Relaxed surfaces of ZnAl10O16 (R3m)

Miller indices refer to the conventional cell with roughly a = 5.7 Å, c = 27.4 Å. A slab's termination, or an adsorbate's site, needn't be the most stable one. Unless it was free, the lattice is the bulk crystal's, which may come from another functional.

A (0001) slab (20 Al, 32 O and 2 Zn atoms), relaxed in r2SCAN with the first 26 atoms held:
54
Lattice="5.656 0 0 -2.828 4.8983 0 0 0 30.708" pbc="T T F"
Zn 2.828 1.633 11.491
O 0 0 12.06
O -1.237 2.551 12.075
O 1.237 2.551 12.075
O 0 4.694 12.075
Al 0 1.614 13.207
Al -1.43 4.091 13.207
Al 1.43 4.091 13.207
O 1.4 0.808 14.096
O 4.256 0.808 14.096
O 2.828 3.282 14.096
O 0 3.266 14.227
Al 2.828 1.633 14.699
Al 0 3.266 16.009
O 0 1.639 16.649
O 2.828 1.633 16.566
O -1.408 4.079 16.649
O 1.408 4.079 16.649
Al 1.371 0.791 17.527
Al 4.285 0.791 17.527
Al 2.828 3.316 17.527
O 0 0 18.553
O 2.828 0.122 18.743
O 1.52 2.388 18.743
O 4.136 2.388 18.743
Al 0 3.266 19.293
Al 0 0 7.203
O 1.445 0.834 7.479
O 4.211 0.834 7.479
O 2.828 3.23 7.479
O 0 3.266 7.667
Al 2.828 0.015 8.442
Al 1.427 2.442 8.442
Al 4.229 2.442 8.442
O 2.828 1.633 9.437
O 0 1.714 9.698
O -1.344 4.041 9.698
O 1.344 4.041 9.698
Al 0 0 10.309
Al 0 3.266 10.895
Al 2.828 1.633 19.964
Zn 0 0 20.479
O 1.568 0.905 21.099
O 4.088 0.905 21.099
O 2.828 3.088 21.099
O 0 3.266 21.115
Al 2.828 0.026 22.295
Al 1.437 2.436 22.295
Al 4.219 2.436 22.295
O 2.828 1.633 23.176
O 0 1.683 23.192
O -1.37 4.057 23.192
O 1.37 4.057 23.192
Al 0 0 23.417

A (11-20) slab (40 Al, 64 O and 4 Zn atoms), relaxed in r2SCAN:
108
Lattice="9.6107 0 0 -3.3286 9.2137 0 0 0 25.4639" pbc="T T F"
O 2.134 1.92 6.938
O 2.44 8.236 6.934
O -0.216 4.389 6.996
Al 0.852 3.025 7.221
O 4.664 5.585 7.409
Al 3.698 7.19 7.441
O -0.402 1.919 7.931
Al 2.924 1.276 8.333
Al 1.649 8.949 8.3
O 4.714 8.185 8.449
O 4.693 1.543 8.5
O 6.479 3.799 8.546
Al 3.339 4.776 8.544
Al -0.269 5.292 8.487
Al 6.15 5.561 8.534
O -1.803 6.28 8.526
O -0.147 8.703 8.465
Zn 9.443 0.174 8.593
O 1.734 3.987 8.559
Al 7.932 2.842 8.717
O 2.894 6.412 8.844
O -0.621 3.914 9.685
Al -0.943 7.567 9.706
O 2.079 1.711 9.843
Al 5.458 2.68 9.782
O 4.173 4.021 9.843
O 0.449 6.33 9.789
O 7.211 1.777 9.913
O 2.324 8.616 9.933
Al 3.804 7.544 9.963
O -2.455 8.628 10.005
Al 1.036 3.125 10.056
O 5.438 6.318 10.085
Al 4.834 0.044 11.35
Al 1.646 0.683 11.32
O 0.065 1.842 11.343
O 4.893 1.772 11.282
O 6.181 3.95 11.331
Zn -1.633 4.663 11.321
Al 4.684 5.072 11.31
Al 1.409 5.879 11.263
O -1.695 6.6 11.275
Al 6.32 7.502 11.294
O 4.717 8.552 11.298
O -0.189 8.692 11.271
Al 7.984 1.172 11.374
O 1.442 4.119 11.427
O 3.177 6.384 11.398
O -2.43 8.624 12.522
Al 5.461 2.847 12.623
O 5.483 6.405 12.622
O 2.211 1.769 12.742
O 4.09 4.087 12.733
O 0.547 6.376 12.722
Al -0.839 7.572 12.666
O 2.426 8.694 12.731
O 7.147 1.799 12.842
Al 0.825 2.965 12.798
Al 3.796 7.454 12.841
O -0.766 4.017 12.941
O -0.222 8.726 14.037
Zn 0.032 0.056 14.143
O 4.841 1.777 14.066
Al 3.17 4.65 14.114
Al -0.018 5.29 14.144
Al 6.32 5.779 14.09
O -1.599 6.448 14.121
O 4.516 8.556 14.133
Al 6.349 0.465 14.154
Al 3.073 1.272 14.201
O -0.031 1.993 14.188
Al 7.985 2.895 14.17
O 6.382 3.945 14.166
O 1.475 4.086 14.193
O 3.229 6.379 14.182
O 7.103 1.711 15.379
Al -0.628 7.732 15.408
Al 5.468 2.937 15.501
O -0.791 4.021 15.459
O 3.988 4.01 15.531
O 0.415 6.317 15.621
O 5.547 6.384 15.551
O 2.508 8.628 15.621
O 2.113 1.723 15.675
Al 3.794 7.287 15.682
Al 0.722 2.96 15.758
O -2.285 8.521 15.779
O 4.558 1.805 16.619
Al 6.268 7.449 16.747
Al 5.004 0.169 16.92
Al 7.815 0.954 16.93
O -0.139 1.673 16.938
Zn 7.779 4.781 16.871
O 4.814 8.406 16.918
O 0.069 8.594 16.905
Al 1.395 0.685 16.977
O 6.378 3.578 17.015
O 1.518 4.096 16.999
O 3.028 6.15 16.963
Al 1.26 5.882 17.131
Al 3.313 4.342 17.164
O -2.066 6.526 17.533
Al 5.362 2.583 18.023
O 6.328 0.978 18.055
Al -0.812 7.632 18.243
O 4.104 3.629 18.53
O 0.47 6.527 18.526
O -1.881 8.995 18.468

A (10-11) slab (30 Al, 48 O and 3 Zn atoms), relaxed in r2SCAN with the first 27 atoms held:
81
Lattice="5.656 0 0 -2.828 9.1852 0 0 0 27.2555" pbc="T T F"
O 2.828 0.855 11.799
O -1.408 5.516 11.79
O 1.408 5.516 11.79
O 0 0.906 11.998
Al 0 8.264 12.12
Al 1.43 2.127 12.39
Al 4.226 2.127 12.39
Al 2.828 6.516 12.385
Al 0 5.031 12.704
O 2.828 3.146 13.028
O 0 3.278 13.021
O -1.52 7.878 13.082
O 1.52 7.878 13.082
Al 0 0.004 13.612
O 1.237 1.287 14.106
O 4.419 1.287 14.106
O 2.828 5.87 14.212
O 0 5.95 14.191
Al 2.828 4.033 14.544
Al 0 2.567 14.827
Al -1.371 6.965 14.869
Al 1.371 6.965 14.869
Zn 2.828 0.876 15.114
O 2.828 8.281 15.311
O 1.4 3.585 15.462
O 4.256 3.585 15.462
O 0 8.116 15.465
O -1.422 4.744 6.889
O 1.422 4.744 6.889
O 2.828 0.147 7.121
O 2.828 9.181 7.077
Al 0 5.412 7.544
Al 2.828 7.523 7.629
Al 1.398 1.136 7.679
Al 4.258 1.136 7.679
Al 2.828 4.232 7.717
O 0 2.265 8.094
O 2.828 2.417 8.106
O -1.272 7.025 8.254
O 1.272 7.025 8.254
Al 0 8.294 8.771
O 1.591 0.39 9.328
O 4.065 0.39 9.328
O 2.828 5.085 9.31
O 0 4.964 9.391
Al 0 3.143 9.681
Al 2.828 1.706 10.028
Al -1.453 6.049 10.055
Al 1.453 6.049 10.055
Zn 2.828 9.154 10.375
O 0 7.393 10.478
O 1.418 2.697 10.603
O 4.238 2.697 10.603
O 2.828 7.224 10.604
O 0 1.736 16.597
O -1.431 6.377 16.589
O 1.431 6.377 16.589
O 2.828 1.78 16.843
Al 2.828 9.161 16.902
Al 0 7.343 17.209
Al 1.396 3.01 17.252
Al 4.26 3.01 17.252
Al 2.828 5.899 17.543
O 2.828 4.148 17.807
O -1.324 8.76 17.814
O 1.324 8.76 17.814
O 0 4.005 17.855
Al 2.828 0.89 18.504
O 1.597 2.157 18.997
O 4.059 2.157 18.997
O 0 6.716 19.009
O 2.828 6.837 19.029
Al 0 4.857 19.465
Al -1.464 7.965 19.537
Al 1.464 7.965 19.537
Al 2.828 3.662 19.679
Zn 0 1.617 19.886
O 0 8.953 19.999
O 1.439 4.476 20.28
O 4.217 4.476 20.28
O 2.828 8.918 20.273

A (1 0 -1 10) slab (50 Al, 80 O and 5 Zn atoms), relaxed in r2SCAN with the first 54 atoms held:
135
Lattice="5.656 0 0 0 18.6625 0 0 0 27.0208" pbc="T T F"
Al 0 1.454 11.176
O 1.42 0.361 11.575
O 4.236 0.361 11.575
O 1.591 9.573 11.572
O 4.065 9.573 11.572
O 0 4.836 11.659
O 0 14.276 11.715
O 2.828 14.199 11.822
O 2.828 4.851 11.884
Al 0 6.638 12.027
Al 2.828 15.933 12.093
Al 1.43 13.06 12.208
Al 4.226 13.06 12.208
Al 2.828 8.38 12.253
Al 1.457 3.662 12.399
Al 4.199 3.662 12.399
Al 2.828 0.762 12.528
Zn 0 10.094 12.527
O 0 2.46 12.832
O 2.828 2.495 12.756
O 2.828 11.798 12.82
O 1.52 7.14 12.934
O 4.136 7.14 12.934
O 0 11.984 12.906
O 1.4 16.362 13.02
O 4.256 16.362 13.02
Al 0 15.227 13.407
Al 2.828 5.739 13.548
O 1.408 4.646 13.947
O 4.248 4.646 13.947
O 1.237 13.859 13.944
O 4.419 13.859 13.944
O 2.828 9.122 14.031
O 2.828 18.562 14.087
O 0 18.484 14.195
O 0 9.137 14.256
Al 2.828 10.924 14.4
Al 0 1.556 14.465
Al 0 12.665 14.625
Al 1.398 17.345 14.58
Al 4.258 17.345 14.58
Al 1.371 7.947 14.771
Al 4.285 7.947 14.771
Al 0 5.048 14.901
Zn 2.828 14.38 14.9
O 0 6.78 15.129
O 2.828 6.746 15.204
O 0 16.084 15.193
O 1.308 11.425 15.306
O 4.348 11.425 15.306
O 2.828 16.269 15.278
O 1.428 1.985 15.392
O 4.228 1.985 15.392
Al 2.828 0.85 15.78
O 2.828 5.447 6.948
O 0 5.51 7.026
Al 1.395 4.406 7.632
Al 4.261 4.406 7.632
Al 2.828 7.059 7.582
O 0 3.323 8.123
O 2.828 3.258 8.078
O 1.387 7.748 8.193
O 4.269 7.748 8.193
Al 0 6.578 8.57
O 1.333 14.5 9.115
O 4.323 14.5 9.115
O 2.828 0.394 9.318
O 1.253 5.279 9.252
O 4.403 5.279 9.252
O 0 9.903 9.354
O 2.828 9.92 9.379
O 0 0.564 9.53
Al 2.828 2.251 9.556
Al 2.828 14.912 9.651
Al 1.438 8.774 9.769
Al 4.218 8.774 9.769
Al 0 3.998 9.872
Al 0 11.514 9.918
Al 0 15.089 9.976
Al 1.361 18.148 10.014
Al 4.295 18.148 10.014
O 0 16.86 10.062
Zn 2.828 5.769 10.236
O 0 7.529 10.412
O 2.828 16.636 10.414
O 2.828 7.661 10.524
O 1.326 2.828 10.56
O 4.33 2.828 10.56
O 1.449 12.093 10.64
O 4.207 12.093 10.64
Al 2.828 10.871 10.933
Al 0 10.059 15.966
O 1.573 18.122 16.325
O 4.083 18.122 16.325
O 0 4.171 16.449
O 1.404 8.9 16.358
O 4.252 8.9 16.358
O 0 13.436 16.421
O 2.828 4.111 16.636
O 2.828 13.361 16.705
Al 0 15.214 16.708
Al 2.828 5.885 16.861
Al 1.427 2.932 16.983
Al 4.229 2.932 16.983
Al 2.828 16.981 16.986
Al 2.828 9.388 17.151
Al 1.424 12.185 17.198
Al 4.232 12.185 17.198
Zn 0 18.659 17.409
O 2.828 1.712 17.514
O 0 11.096 17.472
O 0 1.893 17.601
O 2.828 11.019 17.642
O 1.501 15.636 17.635
O 4.155 15.636 17.635
O 1.456 6.173 17.89
O 4.2 6.173 17.89
Al 0 5.139 18.079
Al 2.828 14.302 18.363
O 1.168 3.774 18.795
O 4.488 3.774 18.795
O 1.433 13.153 18.817
O 4.223 13.153 18.817
O 2.828 17.68 18.815
Zn 2.828 4.589 19.023
O 0 17.527 18.991
Al 2.828 0.96 19.228
Al 1.389 16.493 19.337
Al 4.267 16.493 19.337
Al 0 2.252 19.411
Al 0 13.755 19.507
O 2.828 15.448 19.831
O 1.368 1.342 19.975
O 4.288 1.342 19.975
O 0 15.368 20.065
